Relaxed surfaces of Y2Cu2Cd (P4/mbm)

Miller indices refer to the conventional cell with roughly a = 7.5 Å, c = 3.7 Å. A slab's termination, or an adsorbate's site, needn't be the most stable one. Unless it was free, the lattice is the bulk crystal's, which may come from another functional.

A (201) slab (8 Cd, 16 Cu and 16 Y atoms, net moment 0.7 μB), relaxed in r2SCAN:
40
Lattice="7.5334 0 0 0 10.5614 0 0 0 24.4661" pbc="T T F"
Cu 4.776 4.498 7.835
Cu 6.524 9.779 7.835
Y 5.019 1.639 8.015
Y 6.281 6.92 8.015
Cd 7.508 3.878 8.434
Cd 3.792 9.159 8.434
Y 1.355 0.861 8.711
Y 2.411 6.142 8.711
Cu 2.796 3.339 8.76
Cu 0.971 8.619 8.76
Cu 6.647 1.813 10.251
Cu 4.653 7.094 10.251
Y 5.029 4.213 10.549
Y 6.271 9.494 10.549
Cd 3.793 1.144 10.91
Cd 7.507 6.425 10.91
Y 1.376 3.432 11.321
Y 2.39 8.712 11.321
Cu 0.891 0.584 11.521
Cu 2.876 5.865 11.521
Cu 6.642 4.418 12.945
Cu 4.658 9.698 12.945
Y 6.157 1.57 13.145
Y 5.143 6.851 13.145
Cd 3.741 3.858 13.556
Cd 0.026 9.138 13.556
Y 2.504 0.789 13.918
Y 1.262 6.07 13.918
Cu 0.886 3.189 14.215
Cu 2.88 8.469 14.215
Cu 4.738 1.663 15.706
Cu 6.562 6.944 15.706
Y 6.178 4.141 15.755
Y 5.122 9.421 15.755
Cd 0.025 1.124 16.032
Cd 3.742 6.405 16.032
Y 2.515 3.363 16.451
Y 1.252 8.644 16.451
Cu 2.757 0.504 16.631
Cu 1.01 5.785 16.631

A (001) slab (6 Cd, 12 Cu and 12 Y atoms, net moment 2 μB), relaxed in r2SCAN with the first 10 atoms held:
30
Lattice="7.5334 0 0 0 7.5334 0 0 0 24.5526" pbc="T T F"
Y 2.442 1.325 11.351
Y 6.209 2.442 11.351
Y 1.325 5.091 11.351
Y 5.091 6.209 11.351
Cd 0 0 13.202
Cu 4.656 0.889 13.202
Cu 0.889 2.878 13.202
Cd 3.767 3.767 13.202
Cu 6.644 4.656 13.202
Cu 2.878 6.644 13.202
Y 2.45 1.317 7.74
Y 6.216 2.45 7.74
Y 1.317 5.084 7.74
Y 5.084 6.216 7.74
Cd 0 0 9.458
Cu 4.662 0.895 9.456
Cu 0.895 2.871 9.456
Cd 3.767 3.767 9.458
Cu 6.638 4.662 9.456
Cu 2.871 6.638 9.456
Y 2.45 1.317 15.045
Y 6.216 2.45 15.045
Y 1.317 5.084 15.045
Y 5.084 6.216 15.045
Cd 0 0 16.841
Cd 3.767 3.767 16.841
Cu 4.659 0.892 16.886
Cu 0.892 2.875 16.886
Cu 6.641 4.659 16.886
Cu 2.875 6.641 16.886

A (110) slab (4 Cd, 8 Cu and 8 Y atoms, net moment 0.5 μB), relaxed in r2SCAN with the first 6 atoms held:
20
Lattice="3.701 0 0 0 10.6538 0 0 0 25.1638" pbc="T T F"
Cu 1.851 7.99 11.571
Y 0 2.663 12.187
Cd 1.851 0 12.977
Cd 1.851 5.327 12.977
Y 0 7.99 13.767
Cu 1.851 2.663 14.383
Cd 1.851 5.433 7.934
Cd 1.851 10.548 7.934
Y 0 2.663 8.534
Cu 1.851 7.99 8.929
Cu 1.851 1.41 10.347
Cu 1.851 3.917 10.347
Y 0 6.155 10.404
Y 0 9.826 10.404
Y 0 0.785 15.59
Y 0 4.542 15.59
Cu 1.851 6.716 15.622
Cu 1.851 9.265 15.622
Cu 1.851 2.663 16.87
Y 0 7.99 17.251

A (211) slab (10 Cd, 20 Cu and 20 Y atoms, net moment 1.2 μB), relaxed in r2SCAN with the first 17 atoms held:
50
Lattice="8.3934 0 0 -3.2639 10.0444 0 0 0 26.9493" pbc="T T F"
Y -1.072 6.1 11.318
Cd -0.699 9.416 11.387
Y 2.938 2.688 11.456
Cu 0.135 3.468 11.681
Cu 5.147 0.878 11.751
Y 2.309 8.037 11.825
Cd 4.314 5.493 12.633
Y 6.319 2.949 13.44
Cu 6.744 0.063 13.515
Cu 0.099 7.518 13.584
Y 5.689 8.297 13.81
Cd 0.933 1.569 13.878
Y 1.306 4.886 13.947
Cu 3.516 3.075 14.242
Cu -1.497 5.665 14.173
Y 3.941 0.189 14.317
Cd 2.682 7.69 15.124
Cd 7.597 0.999 8.053
Y -2 8.593 8.599
Cu -1.597 5.745 8.674
Cu 3.431 3.061 8.776
Y 0.567 3.867 8.889
Y 4.556 0.416 9.026
Cd 0.982 7.198 9.016
Cu 1.773 1.285 9.106
Cu 3.493 8.661 9.176
Y 3.98 5.815 9.411
Cd 5.985 3.228 10.004
Y 7.996 0.72 11.039
Cu 5.107 7.896 10.978
Cu 1.743 5.294 11.057
Y 4.641 5.157 15.891
Cu 5.116 2.282 16.027
Cu -1.54 9.743 16.101
Y 7.332 0.464 16.285
Cd -0.739 3.815 16.365
Y -0.309 7.125 16.43
Cu 5.253 7.905 16.726
Y 2.307 2.425 16.799
Cu 1.839 5.281 16.764
Cd 1.044 9.933 17.659
Y 2.984 7.374 18.342
Cu 0.013 1.894 18.524
Cu 3.527 4.591 18.488
Y 5.663 2.734 18.724
Cd 6.037 6.008 18.721
Y -1.945 9.39 18.85
Cu 6.831 0.077 18.963
Cu 0.156 7.391 19.091
Y 0.646 4.548 19.173
